Relaxed structures from a DFT study of Ge on Si's site next to In on Si's site in Si (Fd-3m)

They can include metastable forms, forms that only their symmetry keeps from distorting, and reference structures, such as a clean host or a free molecule. Many lattices were held, and may come from another functional. Learned potentials proposed many of the starting structures, and made any amorphous part.

A supercell with the defect (1 Ge, 1 In and 214 Si atoms, charge -1), relaxed in r2SCAN:
216
Lattice="16.3327 0 0 0 0 16.3327 0 -16.3327 0" pbc="T T T"
Si 0.681 -15.652 0.681
Si 6.126 -15.651 0.681
Si 11.569 -15.651 0.681
Si 3.404 -12.93 0.681
Si 8.847 -12.93 0.681
Si 14.289 -12.93 0.681
Si 0.681 -10.207 0.681
Si 6.125 -10.208 0.681
Si 11.569 -10.208 0.68
Si 3.404 -7.486 0.682
Si 8.847 -7.486 0.68
Si 14.289 -7.487 0.68
Si 0.681 -4.764 0.681
Si 6.125 -4.765 0.682
Si 11.568 -4.765 0.679
Si 3.403 -2.042 0.681
Si 8.846 -2.042 0.681
Si 14.291 -2.042 0.681
Si 4.765 -14.29 2.041
Si 10.209 -14.29 2.042
Si 15.652 -14.29 2.041
Si 2.044 -11.56 2.033
Si 7.486 -11.569 2.041
Si 12.929 -11.57 2.041
Si 15.651 -8.855 2.032
Si 4.765 -8.846 2.042
Si 10.208 -8.847 2.041
Si 2.043 -6.125 2.041
Si 7.485 -6.126 2.042
Si 12.929 -6.126 2.039
Si 4.765 -3.403 2.041
Si 10.199 -3.405 2.032
Si 15.652 -3.403 2.042
Si 2.042 -0.68 2.042
Si 7.495 -0.678 2.033
Si 12.929 -0.679 2.041
Si 3.404 -15.651 3.402
Si 8.846 -15.651 3.401
Si 14.295 -15.656 3.406
Si 0.681 -12.912 3.385
Si 6.124 -12.93 3.403
Si 11.57 -12.932 3.404
Si 3.404 -10.207 3.403
Si 8.846 -10.208 3.403
Si 14.289 -10.208 3.401
Si 0.681 -7.506 3.383
Si 6.123 -7.484 3.405
Si 11.569 -7.486 3.402
Si 3.398 -4.759 3.407
Si 8.845 -4.765 3.403
Si 14.289 -4.767 3.401
Si 0.68 -2.042 3.404
Si 6.143 -2.041 3.384
Si 11.55 -2.042 3.384
Si 2.037 -14.265 4.738
Si 15.657 -6.154 4.734
Si 12.904 -3.398 4.736
Si 4.792 -0.685 4.736
Si 7.486 -14.29 4.763
Si 12.932 -14.292 4.765
Si 4.764 -11.568 4.763
Si 10.209 -11.57 4.762
Si 15.652 -11.566 4.76
Si 2.043 -8.847 4.763
Si 7.485 -8.846 4.763
Si 12.929 -8.847 4.762
Si 4.762 -6.122 4.766
Si 10.207 -6.125 4.763
Si 2.038 -3.4 4.772
Si 7.486 -3.403 4.763
Si 10.205 -0.68 4.76
Si 15.655 -0.684 4.771
Si 6.125 -15.651 6.123
Si 11.568 -15.656 6.124
Si 0.695 -15.622 6.095
Si 3.404 -12.93 6.124
Si 8.847 -12.93 6.123
Si 14.294 -12.929 6.125
Si 0.68 -10.208 6.125
Si 6.124 -10.207 6.123
Si 11.568 -10.208 6.123
Si 3.398 -7.482 6.129
Si 8.845 -7.486 6.123
Si 14.289 -7.487 6.122
Si 0.661 -4.798 6.091
Si 6.12 -4.759 6.129
Si 11.568 -4.766 6.123
Si 14.259 -2.058 6.094
Si 3.434 -2.024 6.093
Si 8.846 -2.042 6.125
Si 15.555 -3.501 7.385
Si 2.142 -0.581 7.386
Si 4.79 -14.265 7.49
Si 10.207 -14.289 7.484
Si 15.654 -14.292 7.483
Si 2.042 -11.57 7.486
Si 7.494 -11.56 7.483
Si 12.929 -11.567 7.484
Si 10.199 -8.855 7.483
Si 4.765 -8.847 7.484
Si 15.652 -8.845 7.484
Si 12.905 -6.15 7.49
Si 2.039 -6.116 7.488
Si 7.486 -6.125 7.484
Si 4.755 -3.4 7.489
Si 10.209 -3.402 7.485
Si 7.485 -0.68 7.485
Si 12.932 -0.681 7.482
Si 8.846 -15.652 8.847
Si 3.432 -15.622 8.832
Si 14.245 -15.606 8.845
Si 0.68 -12.932 8.848
Si 6.143 -12.912 8.846
Si 11.548 -12.909 8.847
Si 3.403 -10.208 8.847
Si 8.846 -10.207 8.846
Si 14.291 -10.208 8.846
Si 0.681 -7.484 8.847
Si 6.144 -7.506 8.847
Si 11.551 -7.504 8.845
Si 8.847 -4.764 8.847
Si 14.262 -4.793 8.831
In 0.712 -2.072 8.816
Si 6.123 -2.042 8.847
Si 11.571 -2.041 8.847
Si 3.436 -4.798 8.866
Si 2.045 -14.292 10.206
Si 7.486 -14.29 10.208
Si 12.9 -14.26 10.201
Si 4.768 -11.566 10.208
Si 10.198 -11.558 10.209
Si 15.652 -11.568 10.208
Si 7.495 -8.855 10.21
Si 2.043 -8.845 10.208
Si 12.93 -8.846 10.208
Si 4.794 -6.154 10.203
Si 10.206 -6.128 10.208
Si 15.656 -6.117 10.204
Si 7.486 -3.403 10.208
Si 12.933 -3.405 10.205
Si 4.757 -0.684 10.205
Si 10.209 -0.68 10.207
Si 2.142 -3.502 10.305
Ge 15.573 -0.6 10.286
Si 6.121 -15.656 11.565
Si 11.569 -15.651 11.57
Si 0.683 -15.606 11.615
Si 3.403 -12.929 11.566
Si 8.846 -12.93 11.571
Si 14.29 -12.929 11.57
Si 0.681 -10.208 11.569
Si 6.126 -10.208 11.571
Si 11.569 -10.207 11.57
Si 3.405 -7.487 11.571
Si 8.847 -7.487 11.571
Si 14.296 -7.482 11.564
Si 0.697 -4.793 11.598
Si 6.127 -4.767 11.571
Si 11.569 -4.764 11.565
Si 3.434 -2.059 11.601
Si 8.847 -2.042 11.569
Si 14.246 -2.044 11.614
Si 4.763 -14.292 12.928
Si 10.208 -14.291 12.93
Si 2.043 -11.567 12.931
Si 7.486 -11.57 12.931
Si 12.93 -11.568 12.93
Si 4.765 -8.847 12.931
Si 10.21 -8.846 12.93
Si 15.652 -8.846 12.93
Si 7.488 -6.126 12.931
Si 12.933 -6.122 12.927
Si 10.208 -3.403 12.931
Si 15.655 -3.405 12.927
Si 2.045 -0.681 12.928
Si 7.486 -0.679 12.931
Si 15.659 -14.26 12.96
Si 2.038 -6.15 12.955
Si 4.791 -3.398 12.956
Si 12.901 -0.686 12.959
Si 3.403 -15.656 14.292
Si 8.846 -15.651 14.291
Si 14.29 -15.651 14.291
Si 0.681 -12.909 14.312
Si 6.124 -12.932 14.29
Si 11.569 -12.93 14.291
Si 3.405 -10.208 14.292
Si 8.847 -10.208 14.291
Si 14.29 -10.207 14.291
Si 0.682 -7.504 14.309
Si 6.125 -7.486 14.291
Si 11.571 -7.484 14.289
Si 3.405 -4.766 14.292
Si 8.848 -4.765 14.291
Si 14.295 -4.764 14.291
Si 0.68 -2.041 14.289
Si 6.143 -2.042 14.31
Si 11.548 -2.041 14.312
Si 2.043 -14.289 15.653
Si 7.485 -14.29 15.651
Si 12.93 -14.291 15.652
Si 4.765 -11.57 15.651
Si 10.209 -11.569 15.651
Si 15.651 -11.558 15.662
Si 2.044 -8.855 15.661
Si 7.486 -8.847 15.652
Si 12.93 -8.846 15.65
Si 4.765 -6.125 15.653
Si 10.21 -6.126 15.65
Si 15.652 -6.128 15.654
Si 2.042 -3.402 15.651
Si 7.495 -3.405 15.661
Si 12.929 -3.403 15.652
Si 4.768 -0.679 15.655
Si 10.198 -0.679 15.662
Si 15.653 -0.68 15.651
